Relaxed structures from a DFT study of the ligand transfer O* + COF2 → O-COF* + F*, which hands F to a top Hf atom (originally bonded to 5 O) on bare amorphous HfO2

They can include metastable forms and reference structures, such as a clean host or a free molecule. Learned potentials proposed many of the starting structures, and made any amorphous part.

A slab (CF2H6Hf28O60), relaxed in r2SCAN+rVV10 with the first 49 atoms held:
97
Lattice="11.0452 0 0 -0.3012 10.8186 0 0 0 27.5" pbc="T T F"
H 3.936 6.808 6
O 4.147 7.473 6.655
H 0.503 1.544 7.021
H 2.618 3.776 7.005
O 1.034 0.885 7.479
O 1.971 3.436 7.627
H 6.892 8.544 7.691
O 1.544 9.102 7.869
O 9.528 8.735 8.066
Hf 3.057 7.979 8.209
H 4.377 10.627 8.22
O 2.018 6.307 8.3
O 4.565 9.685 8.312
O 6.901 8.257 8.61
Hf -0.088 9.996 8.559
O 10.165 4.413 8.75
Hf 2.333 1.742 8.914
O 4.261 1.958 8.916
Hf 1.026 4.792 8.981
H 6.879 6.044 8.958
O 9.872 0.572 9.287
O 6.962 5.309 9.578
O 7.571 2.533 9.751
Hf 8.725 8.243 9.782
O 1.72 0.124 9.932
Hf 5.617 9.168 10.042
O 1.548 3.061 10.13
Hf 8.717 4.309 10.109
O 3.958 7.954 10.117
Hf 5.618 2.347 10.356
O 9.403 6.454 10.389
O 10.53 9.066 10.431
O 5.564 0.263 10.567
Hf 8.797 1.012 10.78
O 7.66 9.826 10.836
O 0.983 5.385 10.872
O 5.046 4.194 10.951
O 6.887 7.56 10.973
O 9.74 2.813 11.215
Hf 6.206 5.764 11.69
O 1.466 8.172 11.661
Hf 0.733 10.249 11.7
Hf -0.152 6.857 11.828
Hf 0.517 3.438 11.92
O 7.726 4.499 11.956
O 4.279 2.079 12.061
O 6.846 1.814 12.203
Hf 3.387 7.977 12.179
O 5.192 9.052 12.168
O 9.954 0.191 12.289
O 4.153 6.131 12.333
O 1 1.501 12.385
O 2.823 10.183 12.514
Hf 5.117 0.287 12.63
O 10.301 5.049 12.604
Hf 3.984 3.961 12.729
O 9.415 8.085 12.842
Hf 7.379 8.722 12.754
O 2.01 4.159 13.17
O 6.751 6.894 13.416
Hf 7.422 3.097 13.643
O 5.737 4.43 13.638
O 6.66 10.445 13.583
O 0.473 9.926 13.761
O 0.49 6.822 13.923
Hf 10.759 1.042 14.035
O -0.06 3.131 14.202
O 3.044 8.121 14.259
O 8.758 1.665 14.401
O 4.426 0.317 14.5
O 3.781 2.927 14.535
Hf 10.342 5.132 14.591
O 8.36 4.697 14.698
Hf 10.238 8.567 14.801
O 7.907 8.667 14.946
Hf 2.316 10.166 14.871
Hf 1.921 3.335 15.046
O 1.565 1.267 15.138
O 6.284 2.464 15.198
Hf 7.535 6.514 15.203
Hf 7.645 10.786 15.27
Hf 2.003 6.818 15.373
O 9.671 10.45 15.441
O 3.355 5.243 15.455
O 9.539 6.774 15.629
Hf 5.056 4.148 15.772
O 0.877 4.983 15.849
O 0.961 8.521 15.885
Hf 4.92 1.052 16.312
O 6.22 5.709 16.355
F 5.018 8.388 16.481
O 6.64 0.146 16.7
O 3.187 10.476 16.661
O 4.454 2.829 17.118
O 3.124 7.528 17.224
C 4.096 8.21 17.376
F 4.452 8.706 18.51

A slab (CF2H6Hf28O60), relaxed in r2SCAN+rVV10 with the first 49 atoms held:
97
Lattice="11.0452 0 0 -0.3012 10.8186 0 0 0 27.5" pbc="T T F"
H 3.936 6.808 6
O 4.147 7.473 6.655
H 0.503 1.544 7.021
H 2.618 3.776 7.005
O 1.034 0.885 7.479
O 1.971 3.436 7.627
H 6.892 8.544 7.691
O 1.544 9.102 7.869
O 9.528 8.735 8.066
Hf 3.057 7.979 8.209
H 4.377 10.627 8.22
O 2.018 6.307 8.3
O 4.565 9.685 8.312
O 6.901 8.257 8.61
Hf -0.088 9.996 8.559
O 10.165 4.413 8.75
Hf 2.333 1.742 8.914
O 4.261 1.958 8.916
Hf 1.026 4.792 8.981
H 6.879 6.044 8.958
O 9.872 0.572 9.287
O 6.962 5.309 9.578
O 7.571 2.533 9.751
Hf 8.725 8.243 9.782
O 1.72 0.124 9.932
Hf 5.617 9.168 10.042
O 1.548 3.061 10.13
Hf 8.717 4.309 10.109
O 3.958 7.954 10.117
Hf 5.618 2.347 10.356
O 9.403 6.454 10.389
O 10.53 9.066 10.431
O 5.564 0.263 10.567
Hf 8.797 1.012 10.78
O 7.66 9.826 10.836
O 0.983 5.385 10.872
O 5.046 4.194 10.951
O 6.887 7.56 10.973
O 9.74 2.813 11.215
Hf 6.206 5.764 11.69
O 1.466 8.172 11.661
Hf 0.733 10.249 11.7
Hf -0.152 6.857 11.828
Hf 0.517 3.438 11.92
O 7.726 4.499 11.956
O 4.279 2.079 12.061
O 6.846 1.814 12.203
Hf 3.387 7.977 12.179
O 5.192 9.052 12.168
O 9.955 0.191 12.289
O 4.154 6.131 12.332
O 1.001 1.501 12.386
O 2.824 10.184 12.516
Hf 5.118 0.287 12.63
O 10.301 5.049 12.603
Hf 3.984 3.961 12.729
O 9.415 8.084 12.842
Hf 7.379 8.722 12.754
O 2.01 4.16 13.17
O 6.75 6.895 13.417
Hf 7.422 3.097 13.644
O 5.736 4.429 13.638
O 6.661 10.444 13.583
O 0.474 9.926 13.761
O 0.489 6.822 13.923
Hf 10.76 1.042 14.035
O -0.06 3.131 14.202
O 3.041 8.121 14.257
O 8.758 1.665 14.401
O 4.426 0.319 14.499
O 3.781 2.927 14.534
Hf 10.342 5.133 14.591
O 8.359 4.697 14.698
Hf 10.238 8.566 14.801
O 7.908 8.667 14.946
Hf 2.317 10.167 14.868
Hf 1.921 3.336 15.045
O 1.566 1.266 15.138
O 6.284 2.462 15.197
Hf 7.534 6.515 15.205
Hf 7.646 10.786 15.269
Hf 2.002 6.818 15.373
O 9.672 10.45 15.441
O 3.354 5.242 15.455
O 9.538 6.773 15.63
Hf 5.056 4.147 15.772
O 0.876 4.983 15.849
O 0.961 8.519 15.886
Hf 4.922 1.05 16.312
O 6.219 5.707 16.356
F 5.022 8.389 16.424
O 6.642 0.145 16.7
O 3.191 10.471 16.658
O 4.454 2.826 17.119
O 3.144 7.532 17.211
C 4.121 8.212 17.341
F 4.506 8.705 18.466

A slab (CF2H6Hf28O60), relaxed in r2SCAN+rVV10 with the first 49 atoms held:
97
Lattice="11.0452 0 0 -0.3012 10.8186 0 0 0 27.5" pbc="T T F"
H 3.936 6.808 6
O 4.147 7.473 6.655
H 0.503 1.544 7.021
H 2.618 3.776 7.005
O 1.034 0.885 7.479
O 1.971 3.436 7.627
H 6.892 8.544 7.691
O 1.544 9.102 7.869
O 9.528 8.735 8.066
Hf 3.057 7.979 8.209
H 4.377 10.627 8.22
O 2.018 6.307 8.3
O 4.565 9.685 8.312
O 6.901 8.257 8.61
Hf -0.088 9.996 8.559
O 10.165 4.413 8.75
Hf 2.333 1.742 8.914
O 4.261 1.958 8.916
Hf 1.026 4.792 8.981
H 6.879 6.044 8.958
O 9.872 0.572 9.287
O 6.962 5.309 9.578
O 7.571 2.533 9.751
Hf 8.725 8.243 9.782
O 1.72 0.124 9.932
Hf 5.617 9.168 10.042
O 1.548 3.061 10.13
Hf 8.717 4.309 10.109
O 3.958 7.954 10.117
Hf 5.618 2.347 10.356
O 9.403 6.454 10.389
O 10.53 9.066 10.431
O 5.564 0.263 10.567
Hf 8.797 1.012 10.78
O 7.66 9.826 10.836
O 0.983 5.385 10.872
O 5.046 4.194 10.951
O 6.887 7.56 10.973
O 9.74 2.813 11.215
Hf 6.206 5.764 11.69
O 1.466 8.172 11.661
Hf 0.733 10.249 11.7
Hf -0.152 6.857 11.828
Hf 0.517 3.438 11.92
O 7.726 4.499 11.956
O 4.279 2.079 12.061
O 6.846 1.814 12.203
Hf 3.387 7.977 12.179
O 5.192 9.052 12.168
O 9.964 0.185 12.288
O 4.153 6.128 12.341
O 1.01 1.502 12.384
O 2.828 10.178 12.49
Hf 5.102 0.283 12.63
O 10.282 5.047 12.59
Hf 3.969 3.956 12.717
O 9.435 8.089 12.822
Hf 7.375 8.722 12.755
O 1.997 4.194 13.181
O 6.759 6.892 13.455
Hf 7.4 3.1 13.649
O 5.71 4.399 13.642
O 6.646 10.455 13.57
O 0.483 9.914 13.781
O 0.477 6.812 13.892
Hf 10.762 1.043 14.032
O -0.077 3.132 14.174
O 3.051 8.116 14.268
O 8.767 1.685 14.389
O 4.417 0.285 14.513
O 3.74 2.938 14.53
Hf 10.276 5.115 14.572
O 8.313 4.708 14.734
Hf 10.21 8.58 14.778
O 7.961 8.726 14.852
Hf 2.319 10.158 14.914
Hf 1.882 3.337 15.048
O 1.537 1.278 15.138
O 6.278 2.379 15.188
Hf 7.641 10.817 15.242
Hf 7.502 6.566 15.293
Hf 1.938 6.787 15.285
O 9.671 10.466 15.446
O 3.31 5.245 15.583
O 9.529 6.789 15.598
Hf 5.017 4.1 15.78
O 0.812 4.975 15.827
O 0.99 8.441 15.923
Hf 4.923 0.996 16.336
O 6.198 5.601 16.341
O 6.627 -0.001 16.698
O 3.108 10.559 16.682
O 4.486 2.771 17.14
F 5.076 8.24 17.137
O 7.254 7.903 17.28
C 6.232 8.337 17.715
F 6.114 8.895 18.874

A slab (CF2H6Hf28O60), relaxed in r2SCAN+rVV10 with the first 49 atoms held:
97
Lattice="11.0452 0 0 -0.3012 10.8186 0 0 0 27.5" pbc="T T F"
H 3.936 6.808 6
O 4.147 7.473 6.655
H 0.503 1.544 7.021
H 2.618 3.776 7.005
O 1.034 0.885 7.479
O 1.971 3.436 7.627
H 6.892 8.544 7.691
O 1.544 9.102 7.869
O 9.528 8.735 8.066
Hf 3.057 7.979 8.209
H 4.377 10.627 8.22
O 2.018 6.307 8.3
O 4.565 9.685 8.312
O 6.901 8.257 8.61
Hf -0.088 9.996 8.559
O 10.165 4.413 8.75
Hf 2.333 1.742 8.914
O 4.261 1.958 8.916
Hf 1.026 4.792 8.981
H 6.879 6.044 8.958
O 9.872 0.572 9.287
O 6.962 5.309 9.578
O 7.571 2.533 9.751
Hf 8.725 8.243 9.782
O 1.72 0.124 9.932
Hf 5.617 9.168 10.042
O 1.548 3.061 10.13
Hf 8.717 4.309 10.109
O 3.958 7.954 10.117
Hf 5.618 2.347 10.356
O 9.403 6.454 10.389
O 10.53 9.066 10.431
O 5.564 0.263 10.567
Hf 8.797 1.012 10.78
O 7.66 9.826 10.836
O 0.983 5.385 10.872
O 5.046 4.194 10.951
O 6.887 7.56 10.973
O 9.74 2.813 11.215
Hf 6.206 5.764 11.69
O 1.466 8.172 11.661
Hf 0.733 10.249 11.7
Hf -0.152 6.857 11.828
Hf 0.517 3.438 11.92
O 7.726 4.499 11.956
O 4.279 2.079 12.061
O 6.846 1.814 12.203
Hf 3.387 7.977 12.179
O 5.192 9.052 12.168
O 9.95 0.19 12.287
O 4.167 6.143 12.309
O 0.999 1.49 12.374
O 10.318 5.044 12.615
O 2.812 10.201 12.583
Hf 5.131 0.3 12.677
Hf 3.997 3.971 12.744
Hf 7.388 8.719 12.742
O 9.417 8.088 12.826
O 2.026 4.093 13.142
O 6.774 6.893 13.413
Hf 7.468 3.134 13.619
O 5.776 4.435 13.614
O 6.676 10.446 13.571
O 0.471 9.926 13.71
O 0.472 6.845 13.937
Hf 10.766 1.054 14.024
O -0.039 3.125 14.207
O 3.075 8.134 14.253
O 8.76 1.67 14.382
O 3.839 2.858 14.522
O 4.464 0.209 14.62
Hf 10.411 5.151 14.607
O 8.411 4.718 14.683
Hf 2.262 10.069 14.733
Hf 10.275 8.541 14.791
O 7.946 8.663 14.933
Hf 1.969 3.28 15.019
O 1.585 1.231 15.111
O 3.433 5.269 15.121
O 6.328 2.578 15.249
Hf 7.593 6.54 15.196
Hf 7.705 10.766 15.242
O 9.723 10.452 15.419
Hf 2.107 6.793 15.482
Hf 5.077 4.29 15.717
O 9.592 6.78 15.671
O 0.979 4.95 15.83
O 1.025 8.639 15.792
Hf 5.061 1.27 16.276
O 6.255 5.789 16.337
O 6.727 0.264 16.639
O 2.987 10.566 16.771
O 4.397 3.002 17.043
F 2.818 7.095 17.226
C 3.325 10.587 17.998
O 4.549 0.471 18.398
F 2.638 9.838 18.819

A slab (CF2H6Hf28O60), relaxed in r2SCAN+rVV10 with the first 49 atoms held:
97
Lattice="11.0452 0 0 -0.3012 10.8186 0 0 0 27.5" pbc="T T F"
H 3.936 6.808 6
O 4.147 7.473 6.655
H 0.503 1.544 7.021
H 2.618 3.776 7.005
O 1.034 0.885 7.479
O 1.971 3.436 7.627
H 6.892 8.544 7.691
O 1.544 9.102 7.869
O 9.528 8.735 8.066
Hf 3.057 7.979 8.209
H 4.377 10.627 8.22
O 2.018 6.307 8.3
O 4.565 9.685 8.312
O 6.901 8.257 8.61
Hf -0.088 9.996 8.559
O 10.165 4.413 8.75
Hf 2.333 1.742 8.914
O 4.261 1.958 8.916
Hf 1.026 4.792 8.981
H 6.879 6.044 8.958
O 9.872 0.572 9.287
O 6.962 5.309 9.578
O 7.571 2.533 9.751
Hf 8.725 8.243 9.782
O 1.72 0.124 9.932
Hf 5.617 9.168 10.042
O 1.548 3.061 10.13
Hf 8.717 4.309 10.109
O 3.958 7.954 10.117
Hf 5.618 2.347 10.356
O 9.403 6.454 10.389
O 10.53 9.066 10.431
O 5.564 0.263 10.567
Hf 8.797 1.012 10.78
O 7.66 9.826 10.836
O 0.983 5.385 10.872
O 5.046 4.194 10.951
O 6.887 7.56 10.973
O 9.74 2.813 11.215
Hf 6.206 5.764 11.69
O 1.466 8.172 11.661
Hf 0.733 10.249 11.7
Hf -0.152 6.857 11.828
Hf 0.517 3.438 11.92
O 7.726 4.499 11.956
O 4.279 2.079 12.061
O 6.846 1.814 12.203
Hf 3.387 7.977 12.179
O 5.192 9.052 12.168
O 9.944 0.188 12.298
O 4.166 6.145 12.283
O 0.996 1.481 12.381
O 10.317 5.023 12.61
O 2.825 10.199 12.58
Hf 5.111 0.294 12.674
Hf 4.006 3.98 12.746
Hf 7.38 8.731 12.736
O 9.408 8.082 12.814
O 2.038 4.031 13.143
O 6.774 6.908 13.407
Hf 7.489 3.166 13.602
O 5.787 4.472 13.584
O 6.649 10.451 13.583
O 0.48 9.927 13.716
O 0.469 6.816 13.903
Hf 10.777 1.051 14.035
O -0.02 3.111 14.237
O 3.068 8.127 14.244
O 8.755 1.676 14.369
O 3.903 2.841 14.541
Hf 10.424 5.141 14.604
O 4.43 0.236 14.658
O 8.422 4.745 14.67
Hf 2.281 10.037 14.745
Hf 10.264 8.546 14.774
O 7.952 8.677 14.928
Hf 2.005 3.267 15.037
O 3.429 5.293 14.967
O 1.63 1.217 15.152
Hf 7.623 6.578 15.183
Hf 7.702 10.784 15.237
O 6.393 2.779 15.297
O 9.727 10.46 15.422
Hf 2.087 6.786 15.477
Hf 5.082 4.452 15.692
O 9.615 6.783 15.664
O 1.007 4.938 15.823
O 0.972 8.56 15.771
Hf 5.064 1.488 16.142
O 6.26 5.918 16.345
O 6.702 0.412 16.564
O 2.906 9.881 16.789
O 4.353 3.187 16.996
F 2.847 6.922 17.218
C 3.352 10.368 17.842
O 4.278 0.612 17.973
F 3.124 9.677 18.94

A slab (CF2H6Hf28O60), relaxed in r2SCAN+rVV10 with the first 49 atoms held:
97
Lattice="11.0452 0 0 -0.3012 10.8186 0 0 0 27.5" pbc="T T F"
H 3.936 6.808 6
O 4.147 7.473 6.655
H 0.503 1.544 7.021
H 2.618 3.776 7.005
O 1.034 0.885 7.479
O 1.971 3.436 7.627
H 6.892 8.544 7.691
O 1.544 9.102 7.869
O 9.528 8.735 8.066
Hf 3.057 7.979 8.209
H 4.377 10.627 8.22
O 2.018 6.307 8.3
O 4.565 9.685 8.312
O 6.901 8.257 8.61
Hf -0.088 9.996 8.559
O 10.165 4.413 8.75
Hf 2.333 1.742 8.914
O 4.261 1.958 8.916
Hf 1.026 4.792 8.981
H 6.879 6.044 8.958
O 9.872 0.572 9.287
O 6.962 5.309 9.578
O 7.571 2.533 9.751
Hf 8.725 8.243 9.782
O 1.72 0.124 9.932
Hf 5.617 9.168 10.042
O 1.548 3.061 10.13
Hf 8.717 4.309 10.109
O 3.958 7.954 10.117
Hf 5.618 2.347 10.356
O 9.403 6.454 10.389
O 10.53 9.066 10.431
O 5.564 0.263 10.567
Hf 8.797 1.012 10.78
O 7.66 9.826 10.836
O 0.983 5.385 10.872
O 5.046 4.194 10.951
O 6.887 7.56 10.973
O 9.74 2.813 11.215
Hf 6.206 5.764 11.69
O 1.466 8.172 11.661
Hf 0.733 10.249 11.7
Hf -0.152 6.857 11.828
Hf 0.517 3.438 11.92
O 7.726 4.499 11.956
O 4.279 2.079 12.061
O 6.846 1.814 12.203
Hf 3.387 7.977 12.179
O 5.192 9.052 12.168
O 9.911 0.173 12.293
O 4.163 6.109 12.312
O 0.955 1.484 12.353
O 2.829 10.196 12.441
Hf 5.091 0.255 12.596
O 10.319 5.042 12.603
Hf 3.99 3.963 12.743
Hf 7.391 8.722 12.736
O 9.407 8.082 12.832
O 2.056 3.994 13.158
O 6.766 6.883 13.412
O 6.693 10.448 13.548
Hf 7.479 3.104 13.639
O 5.754 4.413 13.645
O 0.48 9.927 13.735
O 0.466 6.857 13.918
Hf 10.729 1.036 14.008
O 10.956 3.127 14.217
O 3.076 8.137 14.251
O 8.722 1.654 14.41
O 4.515 0.043 14.497
Hf 10.389 5.163 14.589
O 8.379 4.735 14.674
O 3.847 2.728 14.801
Hf 10.294 8.558 14.785
O 7.921 8.658 14.932
Hf 2.26 10.125 14.951
O 1.499 1.221 15.061
Hf 1.897 3.238 15.098
O 3.461 5.199 15.074
Hf 7.597 6.569 15.193
Hf 7.657 10.739 15.248
O 6.349 2.636 15.323
Hf 2.117 6.792 15.441
O 9.686 10.439 15.425
Hf 5.144 4.309 15.638
O 9.582 6.79 15.661
O 0.961 4.997 15.77
O 1.032 8.601 15.843
Hf 4.899 1.103 16.087
O 6.231 5.802 16.325
O 6.567 0.167 16.576
O 3.333 0.091 16.663
F 2.843 6.929 17.204
O 2.293 3.13 17.277
O 4.533 3.025 17.43
C 3.338 3.011 17.9
F 3.272 2.841 19.196

A slab (CF2H6Hf28O60), relaxed in r2SCAN+rVV10 with the first 49 atoms held:
97
Lattice="11.0452 0 0 -0.3012 10.8186 0 0 0 27.5" pbc="T T F"
H 3.936 6.808 6
O 4.147 7.473 6.655
H 0.503 1.544 7.021
H 2.618 3.776 7.005
O 1.034 0.885 7.479
O 1.971 3.436 7.627
H 6.892 8.544 7.691
O 1.544 9.102 7.869
O 9.528 8.735 8.066
Hf 3.057 7.979 8.209
H 4.377 10.627 8.22
O 2.018 6.307 8.3
O 4.565 9.685 8.312
O 6.901 8.257 8.61
Hf -0.088 9.996 8.559
O 10.165 4.413 8.75
Hf 2.333 1.742 8.914
O 4.261 1.958 8.916
Hf 1.026 4.792 8.981
H 6.879 6.044 8.958
O 9.872 0.572 9.287
O 6.962 5.309 9.578
O 7.571 2.533 9.751
Hf 8.725 8.243 9.782
O 1.72 0.124 9.932
Hf 5.617 9.168 10.042
O 1.548 3.061 10.13
Hf 8.717 4.309 10.109
O 3.958 7.954 10.117
Hf 5.618 2.347 10.356
O 9.403 6.454 10.389
O 10.53 9.066 10.431
O 5.564 0.263 10.567
Hf 8.797 1.012 10.78
O 7.66 9.826 10.836
O 0.983 5.385 10.872
O 5.046 4.194 10.951
O 6.887 7.56 10.973
O 9.74 2.813 11.215
Hf 6.206 5.764 11.69
O 1.466 8.172 11.661
Hf 0.733 10.249 11.7
Hf -0.152 6.857 11.828
Hf 0.517 3.438 11.92
O 7.726 4.499 11.956
O 4.279 2.079 12.061
O 6.846 1.814 12.203
Hf 3.387 7.977 12.179
O 5.192 9.052 12.168
O 9.951 0.189 12.287
O 4.167 6.142 12.308
O 0.999 1.49 12.374
O 10.318 5.045 12.615
O 2.812 10.201 12.583
Hf 5.131 0.299 12.677
Hf 3.997 3.971 12.744
Hf 7.387 8.719 12.742
O 9.417 8.088 12.826
O 2.026 4.093 13.142
O 6.774 6.893 13.412
Hf 7.467 3.134 13.619
O 5.776 4.435 13.614
O 6.676 10.446 13.571
O 0.471 9.926 13.71
O 0.472 6.845 13.937
Hf 10.766 1.054 14.024
O -0.039 3.125 14.207
O 3.075 8.134 14.253
O 8.76 1.67 14.382
O 3.838 2.858 14.522
O 4.464 0.21 14.62
Hf 10.411 5.151 14.607
O 8.411 4.718 14.683
Hf 2.262 10.069 14.733
Hf 10.275 8.541 14.791
O 7.947 8.663 14.933
Hf 1.969 3.279 15.019
O 1.584 1.231 15.112
O 3.434 5.27 15.121
O 6.327 2.578 15.249
Hf 7.593 6.54 15.196
Hf 7.705 10.766 15.242
O 9.723 10.452 15.419
Hf 2.107 6.793 15.482
Hf 5.077 4.29 15.717
O 9.592 6.78 15.671
O 0.98 4.949 15.83
O 1.026 8.639 15.792
Hf 5.06 1.27 16.276
O 6.256 5.789 16.337
O 6.728 0.264 16.639
O 2.987 10.566 16.772
O 4.396 3.002 17.043
F 2.818 7.095 17.227
C 3.325 10.588 17.998
O 4.549 0.471 18.398
F 2.639 9.838 18.82

A slab (CF2H6Hf28O60), relaxed in r2SCAN+rVV10 with the first 49 atoms held:
97
Lattice="11.0452 0 0 -0.3012 10.8186 0 0 0 27.5" pbc="T T F"
H 3.936 6.808 6
O 4.147 7.473 6.655
H 0.503 1.544 7.021
H 2.618 3.776 7.005
O 1.034 0.885 7.479
O 1.971 3.436 7.627
H 6.892 8.544 7.691
O 1.544 9.102 7.869
O 9.528 8.735 8.066
Hf 3.057 7.979 8.209
H 4.377 10.627 8.22
O 2.018 6.307 8.3
O 4.565 9.685 8.312
O 6.901 8.257 8.61
Hf -0.088 9.996 8.559
O 10.165 4.413 8.75
Hf 2.333 1.742 8.914
O 4.261 1.958 8.916
Hf 1.026 4.792 8.981
H 6.879 6.044 8.958
O 9.872 0.572 9.287
O 6.962 5.309 9.578
O 7.571 2.533 9.751
Hf 8.725 8.243 9.782
O 1.72 0.124 9.932
Hf 5.617 9.168 10.042
O 1.548 3.061 10.13
Hf 8.717 4.309 10.109
O 3.958 7.954 10.117
Hf 5.618 2.347 10.356
O 9.403 6.454 10.389
O 10.53 9.066 10.431
O 5.564 0.263 10.567
Hf 8.797 1.012 10.78
O 7.66 9.826 10.836
O 0.983 5.385 10.872
O 5.046 4.194 10.951
O 6.887 7.56 10.973
O 9.74 2.813 11.215
Hf 6.206 5.764 11.69
O 1.466 8.172 11.661
Hf 0.733 10.249 11.7
Hf -0.152 6.857 11.828
Hf 0.517 3.438 11.92
O 7.726 4.499 11.956
O 4.279 2.079 12.061
O 6.846 1.814 12.203
Hf 3.387 7.977 12.179
O 5.192 9.052 12.168
O 9.911 0.173 12.293
O 4.163 6.109 12.312
O 0.955 1.484 12.352
O 2.829 10.196 12.442
Hf 5.092 0.255 12.596
O 10.318 5.042 12.603
Hf 3.99 3.963 12.743
Hf 7.391 8.723 12.735
O 9.407 8.082 12.832
O 2.056 3.993 13.158
O 6.766 6.882 13.412
O 6.693 10.448 13.547
Hf 7.479 3.104 13.639
O 5.754 4.413 13.645
O 0.479 9.927 13.734
O 0.466 6.856 13.918
Hf 10.729 1.037 14.008
O 10.956 3.127 14.217
O 3.077 8.137 14.25
O 8.723 1.654 14.41
O 4.516 0.042 14.497
Hf 10.389 5.163 14.589
O 8.379 4.735 14.673
O 3.847 2.726 14.802
Hf 10.293 8.558 14.785
O 7.921 8.658 14.932
Hf 2.26 10.124 14.95
O 1.499 1.22 15.06
Hf 1.898 3.238 15.098
O 3.46 5.197 15.073
Hf 7.596 6.569 15.193
Hf 7.656 10.739 15.248
O 6.35 2.636 15.324
Hf 2.117 6.792 15.44
O 9.686 10.439 15.425
Hf 5.144 4.308 15.638
O 9.582 6.79 15.66
O 0.961 4.997 15.77
O 1.033 8.6 15.842
Hf 4.899 1.103 16.087
O 6.231 5.802 16.324
O 6.567 0.167 16.576
O 3.332 0.09 16.662
F 2.844 6.927 17.203
O 2.293 3.13 17.278
O 4.533 3.025 17.43
C 3.338 3.012 17.9
F 3.272 2.844 19.197
